Relaxed point defects in Zn2TiO4 (P4322)

Each is one defect in a periodic cell, named by the atoms that it adds and removes. Nearby atoms may have rearranged, and its site needn't be the most stable one. Unless it was free, the lattice is the bulk crystal's, which may come from another functional.

One O vacancy (O63Ti16Zn32, charge +2), loosely relaxed in r2SCAN:
111
Lattice="6 6 -8.379 6 -6 -8.379 -6 6 -8.379" pbc="T T T"
Zn 4.01 7.485 -21.669
O 7.569 3.099 -21.082
Zn 6.008 4.565 -20.971
O 4.419 5.818 -20.907
O 4.415 3.084 -20.798
O 3.077 4.375 -18.971
Ti 4.585 3.026 -18.874
O 5.846 1.581 -18.824
O 5.859 4.405 -18.832
Zn 4.54 6 -18.845
O 3.072 1.562 -18.717
O 9.091 1.575 -18.708
O 3.091 7.596 -18.721
Zn 1.488 4.476 -17.806
Zn 1.523 10.475 -17.811
O 4.354 2.892 -16.88
O 7.616 0.144 -16.755
Ti 3.033 1.41 -16.83
Zn 6.016 1.442 -16.761
Ti 9.013 1.445 -16.762
O 4.42 6.161 -16.782
Ti 2.977 7.427 -16.764
O 1.555 0.144 -16.733
O 4.395 0.129 -16.739
O 10.486 0.201 -16.705
O 1.579 6.123 -16.735
O 1.507 2.853 -16.607
O 7.611 2.908 -16.618
O 1.584 8.897 -16.625
Zn 4.588 4.515 -15.786
O 2.812 1.571 -14.776
O 8.878 1.575 -14.795
O 2.888 7.588 -14.805
Zn 1.631 -0.095 -14.722
Zn 7.435 0.001 -14.67
O 6.111 1.603 -14.685
Ti 7.417 3.012 -14.667
Ti 1.73 3.203 -14.711
O 0.172 4.31 -14.688
O 6.154 4.426 -14.652
O 0.12 7.608 -14.662
Ti 1.426 8.995 -14.664
O 0.183 10.464 -14.681
O 3 4.479 -14.567
Zn 1.4 6.042 -14.637
O 8.918 -1.598 -14.512
Zn 4.469 1.523 -13.604
Zn -1.536 7.516 -13.614
O 1.612 3.079 -12.782
O 7.608 3.069 -12.711
Ti 8.956 -1.491 -12.56
Ti 2.991 -1.439 -12.559
Zn 5.985 -1.436 -12.578
O 1.578 -0.118 -12.636
O 4.395 -0.138 -12.567
O 7.61 -0.131 -12.566
Zn -0.003 4.486 -12.606
Zn 5.991 4.544 -12.562
O -1.573 5.843 -12.592
O 1.569 5.842 -12.594
O 4.397 5.869 -12.564
O 4.386 -2.899 -12.44
O -1.574 3.104 -12.428
O 4.39 3.111 -12.422
Ti 3.013 4.605 -12.447
Zn 1.523 1.522 -11.544
Zn 7.495 1.516 -11.494
Zn 1.505 7.512 -11.52
O 3.08 -1.594 -10.618
O -2.898 4.424 -10.61
O 3.079 4.437 -10.583
O 5.846 -4.407 -10.545
Ti 4.554 -2.989 -10.494
O 5.842 -1.586 -10.49
Zn 4.523 -0.003 -10.469
O -0.141 1.6 -10.493
O 5.849 1.582 -10.461
Ti 4.588 2.977 -10.451
O -0.131 4.413 -10.481
O 5.848 4.418 -10.473
Zn -1.432 5.99 -10.509
Ti -1.415 3.014 -10.435
Zn 4.561 6.005 -10.45
O 3.09 1.605 -10.338
Zn 1.528 -1.515 -9.412
Zn 1.497 4.486 -9.396
Zn 6.052 -4.53 -8.542
O 4.442 -3.106 -8.527
O -1.585 2.899 -8.513
O 4.406 2.919 -8.514
O 1.591 0.145 -8.38
O 4.41 0.137 -8.374
Zn 0.013 1.448 -8.393
Ti 3.005 1.426 -8.38
Zn 5.988 1.446 -8.366
O 1.584 2.905 -8.241
Zn 4.49 -1.538 -7.33
Zn -1.489 4.455 -7.324
Zn 4.494 4.501 -7.322
O 2.902 1.593 -6.424
Zn 1.474 0.007 -6.286
O 0.143 1.593 -6.282
Ti 1.43 2.995 -6.308
O 0.156 4.421 -6.275
O 2.91 -1.603 -6.145
O -3.059 4.367 -6.144
Zn -1.526 1.526 -5.251
O 1.587 3.097 -4.324
Ti 3 -1.416 -4.19
O 1.582 -0.155 -4.197
Zn 1.512 1.508 -3.182

One O vacancy (O63Ti16Zn32), relaxed in r2SCAN:
111
Lattice="6 6 -8.379 6 -6 -8.379 -6 6 -8.379" pbc="T T T"
O 7.572 3.115 -21.096
Ti 3.032 4.57 -20.964
O 4.425 5.852 -20.96
Zn 6.002 4.477 -20.906
O 4.4 3.079 -20.797
O 3.085 4.4 -18.989
Zn 4.548 5.997 -18.868
O 5.839 1.581 -18.845
Ti 4.53 2.992 -18.809
O 5.842 4.393 -18.827
O 3.074 1.562 -18.7
O 9.074 1.599 -18.729
O 3.107 7.574 -18.72
Zn 1.508 4.484 -17.815
Zn 1.524 10.475 -17.824
O 4.377 2.888 -16.879
O 1.512 0.138 -16.782
O 7.559 0.141 -16.757
O 10.389 0.145 -16.776
Ti 2.914 1.318 -16.761
Ti 8.951 1.435 -16.808
O 4.437 6.141 -16.77
O 4.382 0.118 -16.746
Zn 5.956 1.46 -16.735
O 1.598 6.132 -16.747
Zn 0.012 7.445 -16.737
Ti 3.02 7.417 -16.733
O 1.532 2.887 -16.608
O 7.583 2.897 -16.625
O 1.603 8.907 -16.64
Zn -0.097 1.508 -16.485
Zn 4.577 4.482 -15.756
O 2.817 1.578 -14.786
O 8.927 1.586 -14.808
O 2.916 7.582 -14.81
Zn 7.469 -0.005 -14.66
O 6.136 1.583 -14.659
Ti 1.66 3.17 -14.711
O 0.173 4.385 -14.679
O 6.176 4.4 -14.66
O 0.15 7.636 -14.668
Ti 1.452 9.108 -14.708
O 0.149 10.472 -14.681
Ti 7.474 2.962 -14.645
Zn 1.426 6.08 -14.627
Zn 0.906 0.384 -14.458
O 2.982 4.451 -14.546
Zn -1.338 1.511 -13.768
Zn 4.451 1.512 -13.635
Zn -1.499 7.519 -13.617
Zn 4.475 7.523 -13.611
O 1.617 3.106 -12.735
O 7.6 3.078 -12.706
Ti 2.995 -1.414 -12.61
Zn 6 -1.443 -12.567
O 7.593 -0.159 -12.574
O 1.559 -0.124 -12.604
O 4.408 -0.134 -12.578
Zn -0.002 4.495 -12.59
Zn 5.995 4.529 -12.599
Ti -2.988 4.562 -12.579
O -1.572 5.837 -12.59
O 1.583 5.859 -12.576
O -1.574 3.05 -12.464
Ti 3.004 4.599 -12.45
O 4.417 5.861 -12.546
O 4.412 -2.898 -12.435
O 4.393 3.092 -12.43
Zn 1.538 1.529 -11.53
Zn 7.548 1.496 -11.531
Zn 1.489 7.544 -11.541
O 3.087 -1.577 -10.634
O -2.895 4.395 -10.629
O 3.082 4.42 -10.583
O 5.854 -4.395 -10.485
Ti 4.589 -3.017 -10.487
O 5.85 -1.582 -10.474
Zn 4.516 -0.021 -10.462
O -0.124 1.58 -10.489
O 5.874 1.57 -10.479
Ti -1.436 2.962 -10.509
Ti 4.607 2.954 -10.479
O -0.147 4.396 -10.487
O 5.863 4.393 -10.495
Zn -1.44 5.988 -10.487
Zn 4.631 6.006 -10.434
O 3.103 1.594 -10.341
Zn 1.533 -1.525 -9.438
Zn 1.482 4.467 -9.4
O 4.41 -3.103 -8.511
O -1.577 2.886 -8.532
O 4.424 2.904 -8.528
O 1.604 0.139 -8.388
O 4.422 0.149 -8.371
Ti 3.003 1.439 -8.37
Zn 0.019 1.462 -8.394
O 1.597 2.893 -8.237
Zn 4.471 4.481 -7.351
Zn 4.497 -1.517 -7.338
Zn -1.502 4.447 -7.343
O 2.914 1.582 -6.421
Zn 1.47 -0.014 -6.294
O 0.145 1.571 -6.283
Ti 1.425 2.98 -6.255
O 0.156 4.404 -6.29
O 2.918 -1.602 -6.154
O -3.049 4.341 -6.139
O 2.914 4.396 -6.148
O 1.587 3.08 -4.328
O 1.596 -0.162 -4.188
Zn 1.514 1.506 -3.142

One O vacancy (O63Ti16Zn32, charge +1, atomic moments summing to 0.5 μB), loosely relaxed in r2SCAN:
111
Lattice="6 6 -8.379 6 -6 -8.379 -6 6 -8.379" pbc="T T T"
Zn 4.451 7.501 -21.97
O 7.572 3.104 -21.088
Zn 5.998 4.553 -20.954
O 4.416 5.848 -20.94
O 4.411 3.091 -20.8
O 3.082 4.393 -18.982
Ti 4.57 3.02 -18.859
Zn 4.535 6.007 -18.862
O 5.848 1.585 -18.838
O 5.852 4.408 -18.834
O 3.08 1.566 -18.714
O 9.088 1.584 -18.718
O 3.092 7.589 -18.71
Zn 1.497 4.483 -17.813
Zn 1.523 10.473 -17.813
O 4.37 2.891 -16.886
O 7.596 0.143 -16.752
Ti 3.011 1.389 -16.809
Ti 8.992 1.445 -16.769
Zn 6.003 1.451 -16.757
O 4.421 6.147 -16.769
O 1.559 0.138 -16.747
O 4.401 0.129 -16.745
O 10.445 0.175 -16.738
O 1.585 6.126 -16.732
Zn -0.004 7.443 -16.745
Ti 2.996 7.422 -16.75
O 1.523 2.871 -16.613
O 7.595 2.901 -16.619
O 1.585 8.899 -16.627
Zn 4.564 4.492 -15.757
O 2.84 1.573 -14.786
O 8.912 1.586 -14.796
O 2.897 7.599 -14.801
Zn 1.459 0.025 -14.674
Zn 7.451 -0.001 -14.665
O 6.13 1.589 -14.671
Ti 1.649 3.147 -14.708
O 0.161 4.351 -14.682
O 6.16 4.411 -14.656
O 0.127 7.61 -14.66
Ti 1.423 9.022 -14.675
O 0.15 10.446 -14.678
Ti 7.441 2.99 -14.648
O 2.965 4.434 -14.555
Zn 1.412 6.043 -14.634
O 2.893 -1.581 -14.529
O 8.907 -1.594 -14.521
Zn 4.472 1.521 -13.613
Zn -1.531 7.519 -13.609
Zn 4.471 7.517 -13.619
O 1.608 3.092 -12.745
O 7.595 3.085 -12.704
Ti 2.988 -1.429 -12.569
Zn 5.987 -1.441 -12.57
Ti 8.981 -1.448 -12.575
O 1.571 -0.127 -12.596
O 4.397 -0.137 -12.57
O 7.59 -0.144 -12.567
Zn -0.006 4.488 -12.595
Zn 5.991 4.55 -12.575
Ti -2.994 4.567 -12.571
O -1.575 5.842 -12.587
O 1.574 5.848 -12.589
O 4.4 5.861 -12.558
Ti 3 4.587 -12.46
O 4.394 -2.901 -12.441
O -1.58 3.078 -12.439
O 4.393 3.102 -12.422
Zn 1.523 1.526 -11.534
Zn 7.529 1.513 -11.519
Zn 1.505 7.521 -11.53
O 3.082 -1.588 -10.617
O -2.897 4.41 -10.615
O 3.076 4.428 -10.586
O 5.855 -4.405 -10.487
Ti 4.56 -3 -10.49
O 5.843 -1.585 -10.482
Zn 4.522 -0.006 -10.467
O -0.139 1.589 -10.484
O 5.864 1.579 -10.47
Ti -1.427 2.996 -10.459
Ti 4.596 2.971 -10.465
O -0.138 4.405 -10.48
O 5.853 4.412 -10.477
Zn -1.43 5.992 -10.504
Zn 4.571 6.005 -10.449
O 3.095 1.601 -10.336
Zn 1.526 -1.518 -9.416
Zn 1.491 4.48 -9.394
O 4.415 -3.099 -8.524
O -1.589 2.9 -8.513
O 4.41 2.912 -8.519
Zn 6.01 -4.523 -8.398
O 1.592 0.143 -8.38
O 4.411 0.143 -8.373
Zn 0.009 1.449 -8.39
Ti 3 1.435 -8.373
O 1.584 2.902 -8.235
Zn 4.487 -1.529 -7.333
Zn -1.523 4.462 -7.319
Zn 4.476 4.496 -7.337
O 2.902 1.592 -6.42
Zn 1.469 -0.002 -6.285
O 0.139 1.582 -6.279
Ti 1.417 2.992 -6.284
O 0.14 4.413 -6.278
O 2.91 -1.601 -6.147
O 1.589 3.093 -4.322
O 1.59 -0.155 -4.19
Zn 1.51 1.508 -3.16

One interstitial Ti atom (O64Ti17Zn32, charge +4), loosely relaxed in r2SCAN:
113
Lattice="6 6 -8.379 6 -6 -8.379 -6 6 -8.379" pbc="T T T"
Zn 4.454 7.498 -21.984
Zn 5.972 4.566 -20.93
O 4.363 5.834 -20.929
O 4.332 3.09 -20.758
Ti 4.609 2.944 -18.857
Zn 4.576 6.027 -18.897
O 5.865 1.588 -18.774
O 5.811 4.407 -18.844
O 9.085 1.546 -18.711
O 3.108 1.572 -18.675
O 3.064 4.442 -18.731
O 3.125 7.544 -18.681
Zn 7.452 4.477 -17.752
Zn 1.52 10.463 -17.809
O 4.29 3.016 -16.863
O 1.542 0.143 -16.764
Ti 2.942 4.369 -16.765
O 1.665 5.988 -16.844
O 4.434 0.148 -16.717
O 7.576 0.141 -16.742
O 10.401 0.145 -16.731
Ti 2.988 1.329 -16.738
Ti 8.986 1.417 -16.742
Zn 6.01 1.464 -16.692
O 4.294 5.997 -16.652
Ti 2.992 7.586 -16.736
O 7.579 2.896 -16.59
O 1.649 2.996 -16.627
O 1.549 8.843 -16.645
Zn 4.678 5.269 -14.87
O 2.864 1.577 -14.806
O 8.888 1.556 -14.768
O 2.871 4.435 -14.772
O 2.845 7.541 -14.801
Zn 1.417 -0.03 -14.666
Zn 7.419 -0.006 -14.674
O 0.104 1.581 -14.7
Ti 7.474 2.985 -14.65
O 0.103 7.557 -14.67
O 0.09 10.386 -14.661
O 6.153 1.591 -14.613
Ti 1.358 2.939 -14.611
O 0.152 4.399 -14.636
O 6.312 4.454 -14.566
Zn 1.393 6.02 -14.58
Ti 1.37 9.004 -14.601
O 8.873 -1.534 -14.499
Zn 4.454 1.535 -13.633
Zn -1.535 7.502 -13.593
O 4.418 5.768 -12.835
O 7.562 -2.901 -12.693
Ti 8.993 -1.485 -12.66
O 1.64 3.091 -12.719
O 7.64 3.135 -12.677
O 1.507 9.064 -12.701
Zn 5.876 -1.455 -12.641
O 1.52 -0.136 -12.591
O 4.317 -0.126 -12.583
Ti -2.965 4.592 -12.566
Zn 0 4.567 -12.551
Ti 2.939 -1.42 -12.55
Zn 6.1 4.568 -12.467
O 1.611 5.833 -12.549
O -1.544 5.87 -12.513
O 4.328 -2.885 -12.438
O -1.539 3.068 -12.404
O 4.406 3.09 -12.414
Ti 2.984 4.521 -12.437
O 7.557 -0.207 -12.31
Zn 1.507 1.494 -11.512
Zn 7.594 1.638 -11.549
Zn 1.516 7.5 -11.496
O 2.977 -1.622 -10.623
O 5.67 -1.563 -10.552
O -2.876 4.368 -10.57
O 3.112 4.465 -10.605
O 5.814 -4.43 -10.497
Ti 4.506 -3.026 -10.465
Zn 4.334 -0.019 -10.464
Ti 4.638 2.913 -10.484
Ti -1.4 3.01 -10.506
O 5.852 4.407 -10.468
O 5.905 1.519 -10.447
O -0.13 1.565 -10.433
O -0.119 4.39 -10.442
Zn -1.452 5.971 -10.44
Zn 4.554 5.973 -10.404
Zn 7.261 -0.635 -10.281
O 3.085 1.627 -10.341
Zn 1.521 4.48 -9.375
O 4.395 -3.107 -8.523
O -1.583 2.852 -8.458
O 4.405 2.909 -8.537
Zn 5.97 -4.529 -8.41
O 1.59 0.161 -8.365
O 4.388 0.155 -8.375
Zn 0.011 1.423 -8.405
Ti 2.989 1.471 -8.364
Zn 5.959 1.425 -8.321
O 1.585 2.916 -8.199
Zn 4.52 -1.522 -7.36
Zn 4.459 4.475 -7.357
Zn -1.542 4.47 -7.292
O 2.898 1.632 -6.394
Zn 1.624 0.001 -6.262
O 0.087 1.544 -6.293
Ti 1.35 2.938 -6.259
O 0.128 4.419 -6.264
O -3.153 4.365 -6.161
O 2.998 -1.61 -6.11
Zn -1.597 1.612 -5.196
O 1.66 -0.112 -4.148
Zn 1.52 1.545 -3.092

One interstitial Ti atom (O64Ti17Zn32, charge +2, atomic moments summing to 1.8 μB), loosely relaxed in r2SCAN:
113
Lattice="6 6 -8.379 6 -6 -8.379 -6 6 -8.379" pbc="T T T"
Ti 3.14 4.525 -21.042
O 4.455 5.874 -20.981
Zn 6.065 4.553 -20.924
O 4.464 3.115 -20.84
O 3.247 4.398 -19.04
O 5.834 1.536 -18.87
O 5.937 4.375 -18.866
Zn 4.654 5.968 -18.868
Ti 4.598 2.997 -18.801
O 3.126 1.578 -18.739
O 9.075 1.631 -18.725
Zn 1.66 5.335 -18.663
O 3.056 7.552 -18.727
Zn 1.507 10.462 -17.778
O 4.424 2.907 -16.893
O 10.4 0.128 -16.774
O 7.635 0.171 -16.779
Zn 0.019 1.262 -16.76
Zn 6.018 1.387 -16.772
Ti 2.978 1.475 -16.763
Ti 0.068 4.235 -16.78
O 1.47 6.024 -16.842
O 4.394 6.127 -16.793
Ti 3.02 7.439 -16.75
Zn 0.006 7.509 -16.763
O 1.622 0.107 -16.73
O 4.394 0.159 -16.739
Ti 9.053 1.503 -16.742
O 1.508 2.963 -16.688
O 7.597 2.919 -16.624
O 1.586 8.866 -16.631
Zn 4.423 4.487 -15.718
O 2.947 1.619 -14.778
O 8.884 1.596 -14.773
O 0.162 4.484 -14.779
O 2.903 7.524 -14.824
Zn 7.501 -0.015 -14.72
O 0.144 1.55 -14.68
O 6.174 1.543 -14.655
Ti 7.394 3.003 -14.716
O 0.16 7.562 -14.653
Ti 1.423 9.003 -14.66
O 0.155 10.395 -14.669
O 8.919 -1.56 -14.552
Zn 1.514 -0.016 -14.647
Ti 1.468 2.91 -14.644
O 6.066 4.389 -14.65
Zn 1.53 6.028 -14.571
O 2.882 4.408 -14.504
Zn -1.517 1.546 -13.642
Zn 4.523 1.513 -13.621
Zn 4.465 7.507 -13.608
Zn -1.491 7.573 -13.578
O -1.584 5.762 -12.781
Zn 5.995 -1.479 -12.687
O 1.52 3.092 -12.68
O 7.537 3.141 -12.692
O 1.631 9.066 -12.72
Ti 3.038 -1.472 -12.582
O 1.639 -0.155 -12.582
O 4.444 -0.169 -12.619
Ti 2.983 4.535 -12.561
Zn 5.947 4.562 -12.581
O 4.37 5.854 -12.553
O 4.486 -2.904 -12.457
Zn 0.021 4.517 -12.452
O 1.563 5.829 -12.519
O 7.599 -0.217 -12.363
O -1.618 3.089 -12.413
O 4.375 3.075 -12.417
Zn 7.483 1.611 -11.586
Zn 1.541 1.499 -11.528
Zn 1.497 7.508 -11.506
O 3.13 -1.584 -10.632
Zn 4.47 0.036 -10.564
O -2.916 4.431 -10.595
O 3.086 4.374 -10.595
O 5.87 -4.442 -10.454
Ti 4.552 -3.072 -10.479
O -0.129 1.581 -10.47
O 5.844 1.571 -10.493
Ti -1.439 2.949 -10.508
Ti 4.572 3.013 -10.469
O 5.852 4.403 -10.468
Zn 4.497 5.995 -10.48
O 5.866 -1.504 -10.383
O -0.184 4.387 -10.404
Zn -1.487 5.976 -10.428
O 3.1 1.544 -10.315
Zn 1.582 -1.509 -9.427
Zn 1.521 4.492 -9.394
O 4.539 -3.011 -8.452
O -1.631 2.854 -8.513
O 4.418 2.882 -8.51
O 1.602 0.136 -8.358
Zn 0.004 1.441 -8.388
Ti 2.997 1.428 -8.382
O 4.504 0.073 -8.312
O 1.626 2.869 -8.247
Zn -1.514 4.482 -7.366
Zn 4.5 4.474 -7.362
Zn 4.362 -0.784 -6.561
O 2.931 1.567 -6.416
O 0.186 4.403 -6.356
Zn 1.35 -0.015 -6.275
O 0.123 1.591 -6.3
Ti 1.434 2.96 -6.277
O -3.077 4.358 -6.165
O 2.745 -1.58 -6.103
O 1.623 3.102 -4.353
O 1.555 -0.109 -4.155
Ti 2.872 -1.443 -4.106
Zn 1.526 1.569 -3.117

One interstitial Ti atom (O64Ti17Zn32, charge +3, atomic moments summing to 0.9 μB), loosely relaxed in r2SCAN:
113
Lattice="6 6 -8.379 6 -6 -8.379 -6 6 -8.379" pbc="T T T"
Zn 4.459 7.499 -21.988
Zn 5.969 4.548 -20.926
O 4.366 5.841 -20.938
O 4.343 3.082 -20.78
O 5.825 4.408 -18.856
Zn 4.586 6.027 -18.901
O 5.871 1.58 -18.783
Ti 4.597 2.939 -18.84
O 3.102 4.429 -18.813
O 9.083 1.55 -18.71
O 3.097 1.559 -18.695
O 3.123 7.559 -18.69
Zn 7.448 4.478 -17.759
O 4.304 2.944 -16.885
O 1.538 0.136 -16.756
Ti 2.962 4.4 -16.756
O 1.653 6.053 -16.827
O 4.436 0.134 -16.722
O 7.579 0.137 -16.741
O 10.4 0.14 -16.739
Ti 2.989 1.339 -16.74
Ti 8.988 1.417 -16.745
Zn 5.999 1.459 -16.698
O 4.307 6.049 -16.667
Ti 2.987 7.596 -16.741
O 1.652 2.934 -16.599
O 7.581 2.894 -16.594
O 1.55 8.873 -16.635
Zn 4.655 5.258 -14.895
O 2.875 1.562 -14.786
O 8.891 1.555 -14.774
O 2.848 7.556 -14.799
Zn 1.419 -0.016 -14.665
Zn 7.432 -0.012 -14.67
O 0.097 1.579 -14.695
Ti 7.471 2.98 -14.653
O 2.85 4.429 -14.686
O 0.103 7.572 -14.672
O 0.09 10.393 -14.655
O 6.16 1.579 -14.609
Ti 1.371 2.937 -14.635
O 0.142 4.407 -14.627
O 6.296 4.442 -14.58
Zn 1.385 6.024 -14.581
Ti 1.377 9.016 -14.602
O 8.864 -1.546 -14.486
Zn 4.46 1.531 -13.629
Zn -1.533 7.5 -13.593
O 4.424 5.771 -12.828
O 7.557 -2.905 -12.693
O 1.627 3.085 -12.702
O 7.634 3.127 -12.682
O 1.523 9.064 -12.699
Zn 5.881 -1.457 -12.635
Ti 9.011 -1.494 -12.621
O 1.52 -0.14 -12.585
O 4.324 -0.128 -12.574
Ti -2.966 4.591 -12.564
Zn 0.004 4.556 -12.559
Ti 2.938 -1.416 -12.549
Ti 2.965 4.51 -12.48
Zn 6.093 4.561 -12.476
O 1.609 5.842 -12.543
O -1.548 5.864 -12.52
O 4.334 -2.886 -12.431
O -1.553 3.068 -12.409
O 4.414 3.089 -12.414
O 7.547 -0.215 -12.301
Zn 1.505 1.497 -11.516
Zn 7.575 1.626 -11.547
Zn 1.509 7.501 -11.492
O 2.986 -1.62 -10.618
O -2.885 4.376 -10.578
O 3.116 4.458 -10.619
O 5.812 -4.43 -10.503
Ti 4.506 -3.025 -10.462
O 5.679 -1.562 -10.536
Zn 4.348 -0.011 -10.462
Ti 4.626 2.927 -10.484
Ti -1.406 3.018 -10.507
O 5.853 4.408 -10.469
O 5.893 1.531 -10.444
O -0.13 1.576 -10.431
O -0.118 4.396 -10.449
Zn -1.453 5.978 -10.441
Zn 4.549 5.975 -10.419
O 3.08 1.625 -10.335
Zn 7.3 -0.683 -10.243
Zn -4.482 4.484 -9.428
Zn 1.526 4.484 -9.392
O 4.393 -3.106 -8.519
O -1.582 2.874 -8.473
O 4.394 2.918 -8.529
Zn 5.978 -4.532 -8.41
O 1.585 0.16 -8.363
O 4.388 0.157 -8.37
Zn 0.007 1.436 -8.396
Ti 2.987 1.47 -8.363
Zn 5.959 1.438 -8.326
O 1.583 2.92 -8.204
Zn 4.525 -1.524 -7.352
Zn -1.543 4.478 -7.295
Zn 4.45 4.483 -7.34
O 2.897 1.624 -6.396
Zn 1.611 -0.003 -6.268
O 0.089 1.544 -6.288
Ti 1.356 2.94 -6.252
O 0.127 4.415 -6.263
O -3.145 4.373 -6.152
O 2.985 -1.614 -6.114
Zn -1.592 1.61 -5.193
O 1.651 -0.118 -4.157
Zn 1.518 1.538 -3.097

One interstitial Zn atom (O64Ti16Zn33, charge +2), loosely relaxed in r2SCAN:
113
Lattice="6 6 -8.379 6 -6 -8.379 -6 6 -8.379" pbc="T T T"
Zn 4.477 7.479 -21.999
Zn 5.967 4.545 -20.956
O 4.375 5.817 -20.963
O 4.383 3.053 -20.821
O 5.877 1.517 -18.869
Ti 4.609 2.892 -18.918
O 3.081 4.382 -18.925
O 5.817 4.373 -18.861
Zn 4.545 5.976 -18.884
O 3.093 1.529 -18.739
O 9.09 1.566 -18.724
O 3.116 7.519 -18.705
Zn 1.33 4.523 -17.956
Zn 7.453 4.461 -17.778
O 4.438 2.78 -16.946
O 1.556 0.139 -16.787
O 4.417 0.071 -16.77
O 10.409 0.127 -16.753
Ti 3.033 1.334 -16.787
O 1.611 6.094 -16.774
Ti 2.937 7.531 -16.791
O 7.584 0.121 -16.745
Zn 6.015 1.433 -16.743
Ti 8.999 1.397 -16.73
O 1.666 2.992 -16.655
O 7.6 2.883 -16.605
O 4.368 6.072 -16.644
O 1.576 8.882 -16.64
Zn 3.403 4.329 -16.549
O 8.912 1.549 -14.796
O 2.887 1.572 -14.84
Zn 4.74 5.511 -14.783
O 2.892 7.584 -14.798
Zn 1.442 -0.03 -14.699
Zn 7.451 -0.044 -14.653
O 0.132 1.586 -14.711
Ti 1.4 2.958 -14.686
Ti 7.439 2.955 -14.662
O 0.157 4.391 -14.678
Zn 1.436 5.998 -14.652
O 0.128 7.564 -14.672
O 0.123 10.391 -14.674
O 6.152 1.556 -14.648
O 2.94 4.438 -14.583
O 6.264 4.413 -14.578
Ti 1.4 8.988 -14.609
Zn 4.461 1.552 -13.649
Zn -1.527 7.47 -13.615
O 7.64 3.038 -12.682
O 1.628 3.073 -12.739
O 4.444 5.835 -12.744
O 1.554 9.075 -12.703
Ti 8.965 -1.473 -12.552
Ti 2.956 -1.384 -12.563
Zn 5.938 -1.424 -12.594
O 1.527 -0.135 -12.599
O 4.344 -0.101 -12.578
Ti -2.974 4.509 -12.571
Zn 0.013 4.539 -12.591
O -1.563 5.813 -12.562
O 1.606 5.83 -12.578
O 7.562 -0.19 -12.54
Ti 2.981 4.51 -12.533
Zn 6.096 4.476 -12.466
O 4.367 -2.832 -12.419
O -1.538 3.043 -12.422
O 4.424 3.1 -12.424
Zn 1.505 1.5 -11.528
Zn 7.531 1.475 -11.515
Zn 1.533 7.484 -11.535
O 3.018 -1.596 -10.616
O -2.879 4.335 -10.594
O 3.103 4.453 -10.634
O 5.818 -4.403 -10.506
Ti 4.477 -3.006 -10.46
O 5.736 -1.555 -10.535
Zn 4.467 0.02 -10.485
O -0.138 1.526 -10.457
O 5.862 1.584 -10.461
Ti -1.392 2.975 -10.495
Ti 4.589 2.97 -10.457
O -0.107 4.356 -10.477
O 5.848 4.422 -10.457
Zn -1.452 5.937 -10.486
Zn 4.543 5.996 -10.476
O 3.075 1.616 -10.343
Zn -4.474 4.473 -9.442
Zn 1.535 4.466 -9.403
O 4.413 -3.11 -8.525
O -1.584 2.845 -8.505
O 4.391 2.9 -8.522
Zn 5.997 -4.556 -8.431
O 1.585 0.131 -8.372
O 4.392 0.141 -8.384
Zn 0.01 1.439 -8.398
Ti 2.977 1.434 -8.382
Zn 5.978 1.413 -8.356
O 1.573 2.889 -8.223
Zn 4.494 -1.53 -7.351
Zn -1.534 4.427 -7.318
Zn 4.452 4.464 -7.32
O 2.898 1.572 -6.412
Zn 1.62 -0.027 -6.253
O 0.1 1.497 -6.278
Ti 1.402 2.956 -6.259
O 0.117 4.366 -6.268
O 2.966 -1.641 -6.127
O -3.121 4.391 -6.15
O 2.871 4.368 -6.128
Zn -1.572 1.693 -5.182
O 1.565 3.062 -4.319
O 1.64 -0.185 -4.148
Zn 1.501 1.489 -3.133
